Relaxed crystal structures

Ca2CuGa2P3 (P-6m2), relaxed in r2SCAN:
{"group": "P-6m2", "cell": {"a": 3.916, "c": 12.108}, "sites": [["Cu", "1c", "1/3", "2/3", 0], ["P", "1e", "2/3", "1/3", 0], ["Ca", "2g", 0, 0, 0.1644], ["P", "2h", "1/3", "2/3", 0.3197], ["Ga", "2i", "2/3", "1/3", 0.3989]]}

Sr2CuGa2P3 (P-6m2), relaxed in r2SCAN:
{"group": "P-6m2", "cell": {"a": 3.993, "c": 12.669}, "sites": [["Cu", "1c", "1/3", "2/3", 0], ["P", "1e", "2/3", "1/3", 0], ["Sr", "2g", 0, 0, 0.1701], ["P", "2h", "1/3", "2/3", 0.3301], ["Ga", "2i", "2/3", "1/3", 0.4033]]}

Ca3CuGa2P3S (R-3m), relaxed in r2SCAN:
{"group": "R-3m", "cell": {"a": 3.93, "c": 92.731}, "sites": [["Ca", "3a", 0, 0, 0], ["Ca", "3b", 0, 0, 0.5], ["Ca", "6c", 0, 0, 0.0432], ["Ca", "6c", 0, 0, 0.4125], ["Cu", "6c", 0, 0, 0.6883], ["Ga", "6c", 0, 0, 0.7764], ["Ga", "6c", 0, 0, 0.8028], ["P", "6c", 0, 0, 0.3549], ["P", "6c", 0, 0, 0.0994], ["P", "6c", 0, 0, 0.1465], ["S", "6c", 0, 0, 0.7279]]}

Ca2CuGa3P4 (R3m), relaxed in r2SCAN:
{"group": "R3m", "cell": {"a": 3.905, "c": 45.792}, "sites": [["Cu", "3a", 0, 0, 0.6667], ["P", "3a", 0, 0, 0.3341], ["Ca", "3a", 0, 0, 0.0432], ["P", "3a", 0, 0, 0.7523], ["Ga", "3a", 0, 0, 0.4392], ["P", "3a", 0, 0, 0.4898], ["Ga", "3a", 0, 0, 0.1741], ["Ga", "3a", 0, 0, 0.2278], ["P", "3a", 0, 0, 0.5828], ["Ca", "3a", 0, 0, 0.9561]]}

Ca3CuGa2P3S (R3m), relaxed in r2SCAN:
{"group": "R3m", "cell": {"a": 3.932, "c": 46.301}, "sites": [["Cu", "3a", 0, 0, 0.3333], ["P", "3a", 0, 0, 0.667], ["Ca", "3a", 0, 0, 0.0433], ["S", "3a", 0, 0, 0.4128], ["Ca", "3a", 0, 0, 0.782], ["P", "3a", 0, 0, 0.1559], ["Ga", "3a", 0, 0, 0.51], ["Ga", "3a", 0, 0, 0.5629], ["P", "3a", 0, 0, 0.2502], ["Ca", "3a", 0, 0, 0.9573]]}

Cs2CuGaP2 (P42/m), relaxed in r2SCAN:
{"group": "P4_2/m", "cell": {"a": 7.321, "c": 6.573}, "sites": [["Ga", "2e", 0, 0, 0.25], ["Cu", "2c", 0, 0.5, 0], ["P", "4j", 0.1134, 0.2194, 0], ["Cs", "4j", 0.6192, 0.2279, 0]]}

Cs2CuGaBi2 (P42/m), relaxed in r2SCAN:
{"group": "P4_2/m", "cell": {"a": 8.038, "c": 7.47}, "sites": [["Ga", "2e", 0, 0, 0.25], ["Cu", "2c", 0, 0.5, 0], ["Bi", "4j", 0.1526, 0.2182, 0], ["Cs", "4j", 0.6528, 0.2279, 0]]}

Ca3CuGa2P3S (R3m), no spin, relaxed in r2SCAN:
{"group": "R3m", "cell": {"a": 7.873, "c": 46.392}, "sites": [["Cu", "3a", 0, 0, 0.3333], ["Cu", "9b", 0.5042, 0.4958, 0.3324], ["S", "3a", 0, 0, 0.6659], ["P", "9b", 0.501, 0.499, 0.6656], ["Ca", "3a", 0, 0, 0.0438], ["Ca", "9b", 0.4969, 0.5031, 0.0442], ["P", "3a", 0, 0, 0.4119], ["S", "9b", 0.4993, 0.5007, 0.4118], ["Ca", "3a", 0, 0, 0.7814], ["Ca", "9b", 0.5019, 0.4981, 0.7809], ["P", "3a", 0, 0, 0.1557], ["P", "9b", 0.5008, 0.4992, 0.1559], ["Ga", "3a", 0, 0, 0.509], ["Ga", "9b", 0.5001, 0.4999, 0.5093], ["Ga", "3a", 0, 0, 0.5618], ["Ga", "9b", 0.4997, 0.5003, 0.5621], ["P", "3a", 0, 0, 0.2495], ["P", "9b", 0.499, 0.501, 0.25], ["Ca", "3a", 0, 0, 0.9556], ["Ca", "9b", 0.4971, 0.5029, 0.9559]]}

HfCuGa (F-43m), relaxed in r2SCAN:
{"group": "F-43m", "cell": {"a": 5.914}, "sites": [["Hf", "4a", 0, 0, 0], ["Ga", "4b", 0.5, 0.5, 0.5], ["Cu", "4c", 0.25, 0.25, 0.25]]}

Ca3CuGa2P3S (R3m), relaxed in r2SCANh:
{"group": "R3m", "cell": {"a": 3.932, "c": 46.256}, "sites": [["Cu", "3a", 0, 0, 0.3333], ["P", "3a", 0, 0, 0.6669], ["Ca", "3a", 0, 0, 0.0432], ["S", "3a", 0, 0, 0.4128], ["Ca", "3a", 0, 0, 0.782], ["P", "3a", 0, 0, 0.156], ["Ga", "3a", 0, 0, 0.51], ["Ga", "3a", 0, 0, 0.5628], ["P", "3a", 0, 0, 0.2501], ["Ca", "3a", 0, 0, 0.9573]]}
